Relaxed structures from a DFT study of the coherent interface of C54 TiSi2(001) with Al-terminated α-Al2O3(0001)

They can include metastable forms and reference structures, such as a clean host or a free molecule. Learned potentials proposed many of the starting structures, and made any amorphous part.

A slab (Al32O48Si64Ti32), relaxed in r2SCAN with the first 176 atoms held:
176
Lattice="9.5153 0 0 4.7153 8.2648 0 0 0 34.3802" pbc="T T F"
Si 2.855 3.698 4.971
Ti 12.537 6.403 5.027
Si 2.743 0.993 5.028
Si 7.499 0.987 5.024
Ti 5.237 2.234 5.027
Ti 9.989 2.228 5.03
Si 7.624 3.703 4.973
Si 5.401 4.939 4.973
Si 10.152 4.934 4.97
Ti 7.784 6.409 5.03
Si 5.515 7.644 5.027
Si 10.275 7.649 5.026
Ti 4.15 0.185 7.065
Ti 8.908 0.187 7.064
Si 4.065 2.949 7.134
Si 8.823 2.948 7.137
Si 4.193 5.688 7.135
Si 8.951 5.688 7.137
Si 1.745 1.599 7.168
Si 6.503 1.599 7.166
Ti 6.509 4.318 7.187
Ti 11.265 4.319 7.185
Si 6.513 7.038 7.168
Si 11.271 7.038 7.167
Ti 1.771 0.186 9.282
Ti 6.529 0.186 9.28
Si 4.176 1.569 9.258
Si 8.93 1.569 9.262
Si 1.716 2.928 9.308
Si 6.478 2.923 9.31
Ti 4.129 4.318 9.289
Ti 8.887 4.318 9.289
Si 6.541 5.711 9.308
Si 11.295 5.713 9.31
Si 4.08 7.069 9.258
Si 8.842 7.067 9.262
Si 0.549 0.858 11.403
Si 5.302 0.854 11.407
Ti 2.954 2.246 11.4
Ti 7.709 2.247 11.416
Si 5.345 3.644 11.414
Si 10.108 3.648 11.416
Si 2.908 4.987 11.412
Si 7.662 4.984 11.418
Ti 5.301 6.385 11.4
Ti 10.057 6.385 11.416
Si 7.704 7.774 11.404
Si 12.467 7.778 11.406
Si 2.937 0.855 13.532
Ti 5.34 2.246 13.537
Ti 10.076 2.25 13.532
Si 2.971 3.639 13.53
Si 5.296 4.991 13.534
Ti 7.7 6.38 13.537
Ti 12.436 6.384 13.532
Si 5.33 7.775 13.528
Si 7.674 0.848 13.55
Si 7.73 3.648 13.554
Si 10.035 4.985 13.552
Si 10.091 7.785 13.551
Si 1.798 1.586 15.63
Si 4.115 2.92 15.646
Si 4.154 5.719 15.631
Si 6.472 7.054 15.646
Ti 4.138 0.18 15.689
Ti 8.918 0.182 15.667
Si 6.542 1.564 15.699
Si 8.878 2.938 15.689
Ti 6.494 4.313 15.689
Ti 11.275 4.314 15.666
Si 8.899 5.696 15.7
Si 11.236 7.071 15.687
Ti 1.789 0.209 17.746
Ti 4.147 4.342 17.747
Si 4.065 1.64 17.847
Si 8.891 1.576 17.778
Si 1.899 2.885 17.805
Si 6.537 2.938 17.811
Si 11.251 5.709 17.777
Si 6.42 5.773 17.848
Si 4.255 7.019 17.806
Si 8.896 7.07 17.811
Ti 6.539 0.161 17.884
Ti 8.896 4.294 17.887
Si 9.793 0.509 19.778
Si 5.172 3.201 19.816
Si 12.151 4.643 19.778
Si 7.534 7.337 19.815
Si 5.048 0.802 19.882
Si 10.236 3.124 19.861
Si 7.403 4.938 19.882
Si 12.593 7.257 19.862
Ti 7.684 2.176 19.958
Ti 10.041 6.308 19.957
Ti 2.323 1.226 21.093
Ti 4.681 5.357 21.093
Al 7.158 4.108 22.239
Al 11.838 4.074 22.163
Al 9.516 8.241 22.239
Al 14.195 8.207 22.163
O 7.938 2.592 22.621
O 10.296 6.725 22.622
O 3.093 0.046 22.746
O 3.122 2.577 22.705
O 5.451 4.179 22.746
O 5.479 6.71 22.705
O 0.922 1.33 22.757
O 5.614 1.376 22.833
O 10.229 4.123 22.793
O 3.279 5.462 22.758
O 7.972 5.508 22.833
O 12.587 8.255 22.794
Al 4.735 2.709 23.622
Al 9.5 2.702 23.601
Al 7.093 6.842 23.622
Al 11.858 6.835 23.602
Al 7.124 1.319 23.9
Al 9.482 5.451 23.9
Al 2.366 1.336 24.049
Al 4.724 5.469 24.049
O 3.997 1.446 24.927
O 8.768 1.44 24.869
O 6.218 2.733 24.879
O 10.968 2.7 24.918
O 3.987 3.975 24.892
O 8.751 3.973 24.889
O 6.355 5.579 24.927
O 11.125 5.572 24.869
O 13.326 6.833 24.918
O 8.575 6.865 24.879
O 6.345 8.107 24.892
O 11.109 8.105 24.889
Al 2.339 4.098 25.76
Al 7.12 4.088 25.757
Al 4.696 8.23 25.76
Al 9.478 8.22 25.757
Al 4.739 2.709 26.213
Al 9.485 2.714 26.197
Al 7.096 6.842 26.213
Al 11.843 6.846 26.197
O 0.716 1.244 27.077
O 5.482 1.244 27.082
O 3.102 2.811 27.094
O 7.858 2.807 27.087
O 5.625 4.083 27.089
O 10.383 4.086 27.081
O 3.073 5.376 27.077
O 7.84 5.376 27.082
O 5.46 6.943 27.094
O 10.215 6.939 27.087
O 7.983 8.215 27.089
O 12.741 8.218 27.081
Al 2.361 1.339 28.09
Al 7.12 1.338 28.088
Al 4.719 5.472 28.09
Al 9.478 5.47 28.088
Al 2.346 4.092 28.358
Al 7.103 4.093 28.36
Al 4.704 8.224 28.358
Al 9.461 8.225 28.36
O 1.561 0.065 29.233
O 6.32 0.062 29.23
O 3.867 1.276 29.228
O 8.624 1.274 29.227
O 1.652 2.674 29.228
O 6.412 2.674 29.23
O 3.919 4.197 29.233
O 8.677 4.194 29.23
O 6.225 5.409 29.228
O 10.981 5.406 29.227
O 4.01 6.807 29.228
O 8.77 6.806 29.23
Al 4.73 2.721 29.37
Al 9.486 2.718 29.37
Al 7.087 6.854 29.37
Al 11.843 6.85 29.37

A slab (Al32O48Si62Ti31), relaxed in r2SCAN with the first 2 atoms held:
173
Lattice="9.5153 0 0 4.7153 8.2648 0 0 0 45.8184" pbc="T T F"
O 8.735 7.002 11.456
Ti 10.702 5.042 25.958
Al 4.741 0.034 6.98
Al 9.499 0.034 6.98
Al 7.099 4.166 6.98
Al 11.856 4.167 6.98
O 3.931 1.511 7.111
O 8.689 1.511 7.111
O 6.233 2.723 7.113
O 10.991 2.723 7.113
O 4.024 4.12 7.111
O 8.782 4.12 7.111
O 6.289 5.643 7.111
O 11.047 5.643 7.111
O 8.591 6.855 7.114
O 13.348 6.855 7.113
O 6.382 8.252 7.111
O 11.139 8.252 7.111
Al 2.356 1.408 7.974
Al 7.114 1.408 7.974
Al 4.714 5.54 7.974
Al 9.471 5.54 7.975
Al 4.73 2.785 8.256
Al 9.488 2.786 8.256
Al 7.088 6.918 8.256
Al 11.845 6.918 8.256
O 3.114 0.124 9.255
O 7.872 0.124 9.254
O 0.878 1.395 9.254
O 5.635 1.395 9.254
O 3.086 2.696 9.257
O 7.844 2.696 9.257
O 5.472 4.257 9.254
O 10.229 4.257 9.254
O 3.235 5.527 9.254
O 7.993 5.527 9.255
O 5.444 6.828 9.257
O 10.201 6.829 9.258
Al 4.743 0.026 10.153
Al 9.501 0.026 10.152
Al 7.101 4.158 10.152
Al 11.859 4.159 10.152
Al 2.361 1.408 10.558
Al 7.119 1.407 10.558
Al 4.719 5.54 10.558
Al 9.477 5.54 10.559
O 1.47 0.039 11.456
O 6.227 0.039 11.456
O 3.991 1.309 11.456
O 8.748 1.309 11.456
O 6.377 2.87 11.453
O 11.134 2.87 11.453
O 3.827 4.172 11.456
O 8.585 4.171 11.456
O 6.349 5.442 11.456
O 11.106 5.442 11.456
O 13.492 7.003 11.453
Al 4.733 2.781 12.454
Al 9.49 2.781 12.454
Al 7.09 6.913 12.455
Al 11.848 6.913 12.454
Al 4.749 0.026 12.737
Al 9.507 0.026 12.736
Al 7.107 4.158 12.736
Al 11.864 4.159 12.736
O 5.439 1.446 13.6
O 10.196 1.446 13.599
O 3.229 2.844 13.597
O 7.987 2.843 13.597
O 5.531 4.055 13.599
O 10.289 4.056 13.599
O 7.796 5.578 13.6
O 12.554 5.579 13.599
O 5.587 6.976 13.597
O 10.345 6.976 13.598
O 7.889 8.188 13.6
O 12.647 8.188 13.599
Al 2.364 1.4 13.73
Al 7.122 1.4 13.73
Al 4.722 5.532 13.73
Al 9.479 5.533 13.732
Si 7.049 4.42 23.739
Si 11.818 4.423 23.747
Si 4.83 5.659 23.743
Si 9.593 5.659 23.743
Si 0.232 0.105 23.793
Si 4.993 0.105 23.8
Si 2.178 1.708 23.794
Si 6.938 1.711 23.796
Ti 4.669 2.951 23.8
Ti 9.428 2.953 23.795
Ti 7.216 7.126 23.795
Ti 11.975 7.131 23.8
Ti 3.585 0.91 25.836
Ti 8.344 0.908 25.837
Si 5.939 2.319 25.937
Si 10.696 2.322 25.933
Si 3.503 3.671 25.908
Si 8.26 3.67 25.902
Si 8.384 6.41 25.9
Si 13.142 6.41 25.908
Si 5.949 7.764 25.931
Si 10.707 7.762 25.94
Ti 5.944 5.04 25.955
Ti 1.206 0.908 28.045
Si 3.611 2.29 28.032
Si 8.367 2.293 28.026
Si 8.283 7.789 28.025
Si 13.033 7.79 28.031
Ti 5.966 0.91 28.055
Si 5.912 3.648 28.079
Si 10.669 3.646 28.076
Ti 3.563 5.04 28.063
Ti 8.322 5.042 28.053
Si 5.968 6.437 28.071
Si 10.733 6.434 28.082
Si 2.432 0.219 30.157
Si 7.188 0.23 30.181
Si 4.742 1.585 30.181
Si 9.504 1.585 30.167
Ti 2.392 2.977 30.173
Ti 7.148 2.969 30.174
Si 4.787 4.367 30.188
Si 9.541 4.373 30.181
Si 7.097 5.726 30.169
Si 11.857 5.713 30.196
Ti 4.736 7.11 30.174
Ti 9.498 7.11 30.179
Si 2.374 1.548 32.246
Si 4.835 0.238 32.303
Si 9.546 0.258 32.301
Si 7.137 1.568 32.317
Ti 4.761 2.979 32.326
Ti 9.514 2.977 32.291
Si 7.157 4.401 32.265
Si 11.911 4.374 32.334
Si 4.691 5.71 32.303
Si 9.493 5.695 32.322
Ti 7.128 7.104 32.313
Ti 11.879 7.105 32.324
Ti 3.593 0.929 34.415
Si 1.356 2.294 34.357
Si 8.175 3.668 34.4
Ti 5.934 5.037 34.42
Si 5.855 7.806 34.404
Ti 8.365 0.943 34.492
Si 6.007 2.257 34.452
Si 3.514 3.671 34.509
Ti 10.69 5.013 34.509
Si 8.382 6.394 34.475
Si 13.138 6.462 34.477
Si 10.631 7.759 34.474
Si 9.591 3.03 36.167
Si 5.87 3.63 36.485
Si 6.008 6.473 36.471
Si 8.258 7.816 36.462
Ti 1.234 0.83 36.596
Ti 5.846 0.96 36.646
Si 3.549 2.261 36.591
Si 11.89 7.142 36.557
Ti 3.729 5.039 36.731
Ti 8.191 5.071 36.738
Si 8.329 1.036 37.2
Si 10.694 5.016 37.227
Si 9.685 7.026 38.142
Si 4.528 7.249 38.1
Si 7.18 2.864 38.297
Si 2.41 1.708 38.661
Ti 4.654 2.977 38.708
Ti 9.671 3.013 38.652
Si 5.899 5.175 38.679
Ti 7.2 7.371 38.686
Si 2.422 4.133 39.029

A slab (Al32O48Si62Ti31, net moment 1.3 μB), relaxed in r2SCAN with the first 2 atoms held:
173
Lattice="9.5153 0 0 4.7153 8.2648 0 0 0 45.8184" pbc="T T F"
O 8.735 7.002 11.456
Ti 10.702 5.042 25.958
Al 4.742 0.034 6.984
Al 9.499 0.034 6.984
Al 7.099 4.166 6.983
Al 11.857 4.166 6.984
O 3.932 1.51 7.114
O 8.69 1.51 7.115
O 6.234 2.723 7.117
O 10.991 2.722 7.117
O 4.025 4.12 7.114
O 8.782 4.12 7.114
O 6.29 5.643 7.114
O 11.047 5.643 7.114
O 8.591 6.855 7.117
O 13.349 6.855 7.117
O 6.382 8.252 7.114
O 11.14 8.252 7.114
Al 2.357 1.408 7.978
Al 7.114 1.407 7.978
Al 4.714 5.54 7.978
Al 9.472 5.54 7.977
Al 4.731 2.785 8.26
Al 9.488 2.785 8.26
Al 7.088 6.918 8.26
Al 11.846 6.918 8.26
O 3.115 0.124 9.258
O 7.872 0.124 9.258
O 0.878 1.394 9.258
O 5.636 1.394 9.258
O 3.086 2.696 9.261
O 7.844 2.696 9.261
O 5.472 4.257 9.258
O 10.23 4.256 9.257
O 3.236 5.527 9.258
O 7.994 5.527 9.258
O 5.444 6.828 9.261
O 10.202 6.828 9.261
Al 4.744 0.026 10.155
Al 9.502 0.026 10.156
Al 7.102 4.158 10.156
Al 11.859 4.158 10.156
Al 2.362 1.407 10.562
Al 7.12 1.407 10.562
Al 4.72 5.539 10.562
Al 9.477 5.54 10.562
O 1.47 0.039 11.46
O 6.228 0.039 11.459
O 3.992 1.309 11.46
O 8.749 1.309 11.46
O 6.377 2.87 11.456
O 11.135 2.87 11.457
O 3.828 4.171 11.46
O 8.586 4.171 11.459
O 6.349 5.441 11.46
O 11.107 5.441 11.46
O 13.493 7.002 11.457
Al 4.733 2.78 12.458
Al 9.491 2.78 12.458
Al 7.091 6.913 12.458
Al 11.848 6.913 12.458
Al 4.749 0.026 12.74
Al 9.507 0.026 12.74
Al 7.107 4.158 12.74
Al 11.865 4.158 12.74
O 5.439 1.446 13.603
O 10.197 1.446 13.603
O 3.23 2.843 13.6
O 7.988 2.843 13.6
O 5.532 4.055 13.603
O 10.289 4.055 13.603
O 7.797 5.578 13.603
O 12.554 5.578 13.603
O 5.588 6.975 13.601
O 10.345 6.975 13.6
O 7.89 8.187 13.603
O 12.647 8.188 13.603
Al 2.365 1.399 13.734
Al 7.122 1.399 13.734
Al 4.722 5.532 13.734
Al 9.48 5.532 13.734
Si 7.048 4.42 23.738
Si 11.818 4.424 23.746
Si 4.831 5.659 23.742
Si 9.594 5.66 23.743
Si 0.232 0.105 23.792
Si 4.993 0.105 23.8
Si 2.178 1.708 23.794
Si 6.938 1.711 23.795
Ti 4.669 2.951 23.8
Ti 9.428 2.953 23.794
Ti 7.216 7.126 23.794
Ti 11.975 7.132 23.8
Ti 3.585 0.91 25.836
Ti 8.344 0.907 25.837
Si 5.94 2.319 25.936
Si 10.696 2.322 25.933
Si 3.503 3.671 25.908
Si 8.26 3.67 25.902
Si 8.384 6.409 25.9
Si 13.142 6.41 25.908
Si 5.949 7.763 25.93
Si 10.707 7.762 25.94
Ti 5.944 5.04 25.955
Ti 1.206 0.908 28.045
Si 3.611 2.29 28.032
Si 8.367 2.293 28.026
Si 8.283 7.789 28.025
Si 13.033 7.79 28.03
Ti 5.966 0.909 28.054
Si 5.912 3.648 28.078
Si 10.669 3.646 28.076
Ti 3.562 5.04 28.063
Ti 8.322 5.042 28.053
Si 5.968 6.436 28.071
Si 10.733 6.434 28.082
Si 2.432 0.219 30.158
Si 7.188 0.23 30.18
Si 4.742 1.585 30.18
Si 9.505 1.585 30.167
Ti 2.392 2.977 30.173
Ti 7.148 2.969 30.173
Si 4.788 4.367 30.187
Si 9.541 4.372 30.181
Si 7.097 5.725 30.169
Si 11.857 5.713 30.195
Ti 4.736 7.109 30.173
Ti 9.498 7.109 30.179
Si 2.373 1.549 32.246
Si 4.835 0.237 32.301
Si 9.546 0.257 32.3
Si 7.137 1.568 32.316
Ti 4.76 2.978 32.324
Ti 9.514 2.976 32.293
Si 7.158 4.399 32.265
Si 11.911 4.375 32.334
Si 4.691 5.71 32.302
Si 9.494 5.694 32.323
Ti 7.129 7.104 32.312
Ti 11.879 7.104 32.324
Ti 3.592 0.928 34.411
Si 1.352 2.291 34.361
Si 6.007 2.26 34.449
Si 8.178 3.667 34.403
Ti 5.934 5.036 34.42
Si 5.855 7.804 34.402
Ti 8.363 0.943 34.491
Si 3.512 3.673 34.506
Ti 10.692 5.013 34.512
Si 8.381 6.392 34.474
Si 13.138 6.462 34.478
Si 10.63 7.759 34.474
Si 9.592 3.03 36.176
Si 5.867 3.632 36.483
Si 6.009 6.471 36.469
Si 8.258 7.815 36.459
Ti 1.235 0.823 36.591
Ti 5.845 0.965 36.641
Si 3.545 2.259 36.583
Si 11.888 7.146 36.559
Ti 3.725 5.041 36.73
Ti 8.194 5.071 36.74
Si 8.326 1.039 37.197
Si 10.693 5.033 37.237
Si 9.683 7.038 38.144
Si 4.527 7.254 38.094
Si 7.168 2.858 38.296
Si 2.406 1.715 38.654
Ti 4.649 2.982 38.703
Ti 9.654 3.032 38.67
Si 5.891 5.181 38.681
Ti 7.192 7.377 38.684
Si 2.424 4.136 39.033

A slab (Al32O48Si62Ti31), relaxed in r2SCAN with the first 2 atoms held:
173
Lattice="9.5153 0 0 4.7153 8.2648 0 0 0 46.0511" pbc="T T F"
O 8.735 7.002 13.717
Ti 10.702 5.042 28.22
Si 4.77 7.05 6.314
Si 5.746 4.92 6.409
Si 1.253 0.727 6.519
Si 8.027 4.613 6.495
Si 3.726 0.794 6.554
Si 2.417 2.985 6.561
Ti 9.612 2.778 7.741
Ti 4.709 2.879 7.737
Ti 7.137 6.945 7.728
Al 4.688 8.213 8.683
Al 4.715 0.06 8.793
Al 7.155 4.212 8.752
Al 11.841 4.165 8.79
O 8.73 1.49 9.246
O 6.208 2.776 9.275
O 4.017 4.092 9.33
O 6.359 0.002 9.351
O 10.935 2.749 9.439
O 8.795 4.033 9.424
O 11.069 5.591 9.388
O 6.369 5.66 9.425
O 8.58 6.866 9.351
O 13.374 6.887 9.445
O 6.379 8.176 9.405
O 3.983 1.559 9.457
Al 7.116 1.398 10.183
Al 9.499 5.527 10.25
Al 2.344 1.386 10.268
Al 4.72 5.557 10.255
Al 11.845 6.921 10.479
Al 4.721 2.778 10.695
Al 9.492 2.783 10.694
Al 7.092 6.903 10.688
O 3.109 0.131 11.541
O 7.853 0.147 11.492
O 0.884 1.383 11.537
O 5.655 1.42 11.536
O 7.832 2.674 11.5
O 5.467 4.254 11.517
O 3.26 5.518 11.525
O 8.02 5.526 11.54
O 10.204 6.81 11.511
O 3.068 2.685 11.553
O 10.211 4.255 11.577
O 5.462 6.797 11.58
Al 4.765 0.015 12.387
Al 9.476 0.009 12.383
Al 7.105 4.153 12.401
Al 11.863 4.176 12.405
Al 7.119 1.396 12.817
Al 4.712 5.54 12.846
Al 9.485 5.538 12.846
Al 2.36 1.404 12.865
O 1.469 0.031 13.73
O 6.226 0.029 13.711
O 3.999 1.309 13.723
O 8.75 1.307 13.71
O 6.379 2.869 13.71
O 11.131 2.868 13.734
O 3.829 4.164 13.728
O 8.582 4.16 13.722
O 6.353 5.432 13.723
O 11.115 5.442 13.731
O 13.482 7.007 13.716
Al 4.735 2.776 14.728
Al 9.489 2.777 14.729
Al 7.09 6.909 14.727
Al 11.848 6.91 14.725
Al 4.748 0.024 14.99
Al 9.508 0.021 14.989
Al 7.108 4.154 14.995
Al 11.864 4.153 15.006
O 5.442 1.44 15.861
O 10.194 1.439 15.868
O 3.229 2.837 15.871
O 7.985 2.839 15.863
O 5.535 4.051 15.868
O 10.288 4.055 15.873
O 7.799 5.574 15.866
O 12.557 5.574 15.872
O 5.584 6.969 15.861
O 10.343 6.976 15.862
O 7.89 8.186 15.866
O 12.648 8.186 15.861
Al 2.361 1.395 16.015
Al 7.123 1.395 16.006
Al 4.723 5.525 16.019
Al 9.481 5.532 16.018
Si 7.049 4.423 26.001
Si 11.814 4.425 26.005
Si 4.841 5.662 26.001
Si 9.592 5.661 26.005
Si 0.235 0.11 26.058
Si 4.996 0.104 26.059
Si 2.179 1.716 26.059
Si 6.939 1.71 26.058
Ti 4.671 2.954 26.061
Ti 9.428 2.955 26.059
Ti 7.219 7.131 26.061
Ti 11.978 7.13 26.059
Ti 3.588 0.91 28.098
Ti 8.345 0.91 28.101
Si 5.942 2.324 28.2
Si 10.698 2.323 28.199
Si 3.503 3.672 28.169
Si 8.258 3.672 28.168
Ti 5.945 5.043 28.219
Si 8.388 6.413 28.169
Si 13.147 6.413 28.168
Si 5.948 7.761 28.2
Si 10.708 7.762 28.199
Ti 1.21 0.911 30.316
Ti 5.966 0.91 30.316
Si 3.616 2.295 30.294
Si 8.368 2.296 30.292
Si 5.911 3.648 30.343
Si 10.674 3.649 30.341
Ti 3.568 5.044 30.324
Ti 8.323 5.042 30.324
Si 5.98 6.438 30.343
Si 10.732 6.437 30.341
Si 8.276 7.791 30.294
Si 13.038 7.79 30.292
Si 2.432 0.24 32.443
Si 7.192 0.237 32.434
Si 4.745 1.583 32.443
Si 9.5 1.585 32.434
Ti 2.394 2.968 32.444
Ti 7.152 2.981 32.443
Si 9.546 4.371 32.443
Si 11.861 5.716 32.443
Ti 4.741 7.107 32.443
Ti 9.498 7.119 32.443
Si 4.788 4.375 32.453
Si 7.104 5.712 32.453
Si 9.575 0.25 34.543
Si 7.118 1.572 34.543
Si 11.929 4.378 34.546
Si 9.479 5.709 34.546
Si 4.805 0.249 34.593
Si 2.373 1.573 34.593
Ti 4.766 2.977 34.571
Ti 9.524 2.977 34.563
Si 7.161 4.377 34.595
Si 4.732 5.71 34.595
Ti 7.127 7.111 34.571
Ti 11.884 7.111 34.563
Ti 8.347 0.912 36.668
Si 5.984 2.256 36.687
Si 10.747 2.354 36.718
Si 8.303 3.6 36.719
Si 3.553 3.701 36.688
Ti 10.704 5.044 36.667
Si 8.34 6.387 36.688
Si 13.106 6.488 36.719
Si 10.661 7.734 36.718
Si 5.909 7.832 36.687
Ti 3.589 0.912 36.79
Ti 5.947 5.044 36.787
Ti 5.902 0.84 38.826
Ti 1.276 0.983 38.826
Si 3.587 2.535 38.828
Si 5.945 3.426 38.828
Ti 8.26 4.971 38.829
Ti 3.633 5.117 38.829
Si 5.948 6.662 38.828
Si 8.307 7.554 38.827
Si 8.357 2.179 38.885
Si 10.689 3.771 38.881
Si 10.719 6.316 38.881
Si 13.052 7.91 38.885

A slab (Al32O48Si62Ti31, net moment 0.5 μB), relaxed in r2SCAN with the first 2 atoms held:
173
Lattice="9.5153 0 0 4.7153 8.2648 0 0 0 46.0511" pbc="T T F"
O 8.735 7.002 13.717
Ti 10.702 5.042 28.22
Si 4.682 7.276 6.326
Si 7.641 4.366 6.418
Si 1.357 0.813 6.523
Si 3.77 0.779 6.53
Si 2.509 2.984 6.513
Si 5.49 5.075 6.468
Ti 9.601 2.827 7.733
Ti 4.788 2.905 7.75
Ti 7.111 6.959 7.757
Al 14.168 8.223 8.693
Al 4.727 0.073 8.792
Al 7.145 4.203 8.794
Al 11.853 4.156 8.785
O 8.73 1.509 9.262
O 6.205 2.782 9.344
O 8.584 6.866 9.32
O 6.365 0.007 9.36
O 10.95 2.747 9.439
O 4.024 4.092 9.358
O 8.798 4.052 9.413
O 11.077 5.587 9.387
O 6.366 5.665 9.436
O 6.364 8.174 9.394
O 3.984 1.561 9.452
O 13.373 6.887 9.469
Al 7.12 1.397 10.208
Al 9.506 5.531 10.247
Al 2.347 1.388 10.264
Al 4.714 5.556 10.274
Al 11.845 6.918 10.49
Al 4.724 2.78 10.703
Al 9.498 2.78 10.685
Al 7.084 6.904 10.7
O 3.11 0.127 11.534
O 7.853 0.148 11.506
O 0.887 1.381 11.538
O 7.84 2.677 11.512
O 5.467 4.26 11.538
O 3.257 5.519 11.541
O 8.021 5.529 11.538
O 10.202 6.812 11.509
O 5.654 1.418 11.553
O 3.071 2.681 11.563
O 10.211 4.256 11.576
O 5.462 6.8 11.592
Al 4.764 0.015 12.393
Al 9.478 0.012 12.393
Al 7.108 4.153 12.411
Al 11.861 4.173 12.411
Al 7.118 1.397 12.831
Al 9.486 5.537 12.848
Al 2.359 1.406 12.867
Al 4.712 5.539 12.86
O 1.471 0.033 13.736
O 6.226 0.027 13.72
O 3.998 1.306 13.729
O 8.751 1.308 13.719
O 6.38 2.869 13.721
O 11.13 2.869 13.739
O 3.829 4.163 13.74
O 8.583 4.162 13.728
O 6.356 5.434 13.734
O 11.114 5.441 13.737
O 13.483 7.007 13.728
Al 4.735 2.776 14.736
Al 9.49 2.777 14.736
Al 7.091 6.909 14.733
Al 11.848 6.91 14.733
Al 4.749 0.023 14.996
Al 9.508 0.021 14.999
Al 7.108 4.155 15.005
Al 11.865 4.153 15.012
O 5.442 1.44 15.869
O 10.194 1.439 15.876
O 3.229 2.836 15.878
O 7.986 2.84 15.872
O 5.535 4.052 15.878
O 10.288 4.055 15.88
O 7.801 5.574 15.873
O 12.556 5.573 15.88
O 5.584 6.969 15.87
O 10.343 6.975 15.869
O 7.892 8.185 15.872
O 12.648 8.187 15.871
Al 2.362 1.393 16.02
Al 7.123 1.396 16.017
Al 4.723 5.526 16.029
Al 9.482 5.531 16.026
Si 7.048 4.423 26.001
Si 11.813 4.424 26.004
Si 4.84 5.661 26.001
Si 9.591 5.66 26.004
Si 0.235 0.11 26.059
Si 4.994 0.103 26.058
Si 2.179 1.716 26.058
Si 6.938 1.709 26.059
Ti 4.671 2.953 26.061
Ti 9.426 2.954 26.059
Ti 7.218 7.13 26.061
Ti 11.977 7.13 26.059
Ti 3.587 0.909 28.097
Ti 8.344 0.909 28.101
Si 5.941 2.324 28.2
Si 10.697 2.322 28.199
Si 3.502 3.671 28.169
Si 8.258 3.671 28.168
Ti 5.944 5.042 28.219
Si 8.387 6.412 28.169
Si 13.146 6.412 28.168
Si 5.947 7.76 28.2
Si 10.707 7.761 28.199
Ti 1.209 0.91 30.316
Ti 5.964 0.909 30.316
Si 3.614 2.294 30.294
Si 8.367 2.295 30.292
Si 5.909 3.647 30.344
Si 10.673 3.648 30.341
Ti 3.566 5.042 30.324
Ti 8.322 5.041 30.324
Si 5.979 6.436 30.344
Si 10.731 6.436 30.341
Si 8.274 7.79 30.294
Si 13.037 7.789 30.292
Si 2.43 0.238 32.443
Si 7.19 0.235 32.434
Si 4.743 1.581 32.443
Si 9.499 1.584 32.434
Ti 2.392 2.967 32.443
Ti 7.15 2.979 32.444
Si 9.544 4.37 32.443
Si 11.859 5.714 32.443
Ti 4.739 7.105 32.444
Ti 9.496 7.117 32.443
Si 4.786 4.373 32.453
Si 7.102 5.71 32.453
Si 9.573 0.248 34.544
Si 7.115 1.57 34.544
Si 11.927 4.376 34.546
Si 9.477 5.707 34.546
Si 4.802 0.247 34.593
Si 2.37 1.572 34.593
Ti 4.764 2.975 34.571
Ti 9.522 2.975 34.563
Si 7.158 4.375 34.595
Si 4.73 5.708 34.595
Ti 7.124 7.109 34.571
Ti 11.882 7.109 34.563
Ti 8.344 0.909 36.668
Si 5.981 2.254 36.687
Si 10.745 2.351 36.718
Si 8.3 3.598 36.719
Si 3.551 3.699 36.688
Ti 10.702 5.042 36.667
Si 8.337 6.385 36.688
Si 13.103 6.486 36.72
Si 10.658 7.732 36.718
Si 5.907 7.83 36.687
Ti 3.586 0.909 36.789
Ti 5.944 5.042 36.787
Ti 5.899 0.838 38.827
Ti 1.274 0.98 38.826
Si 3.584 2.532 38.827
Si 5.942 3.424 38.828
Ti 8.257 4.969 38.829
Ti 3.63 5.114 38.829
Si 5.944 6.659 38.828
Si 8.303 7.551 38.827
Si 8.354 2.176 38.885
Si 10.686 3.768 38.881
Si 10.716 6.314 38.881
Si 13.05 7.907 38.885
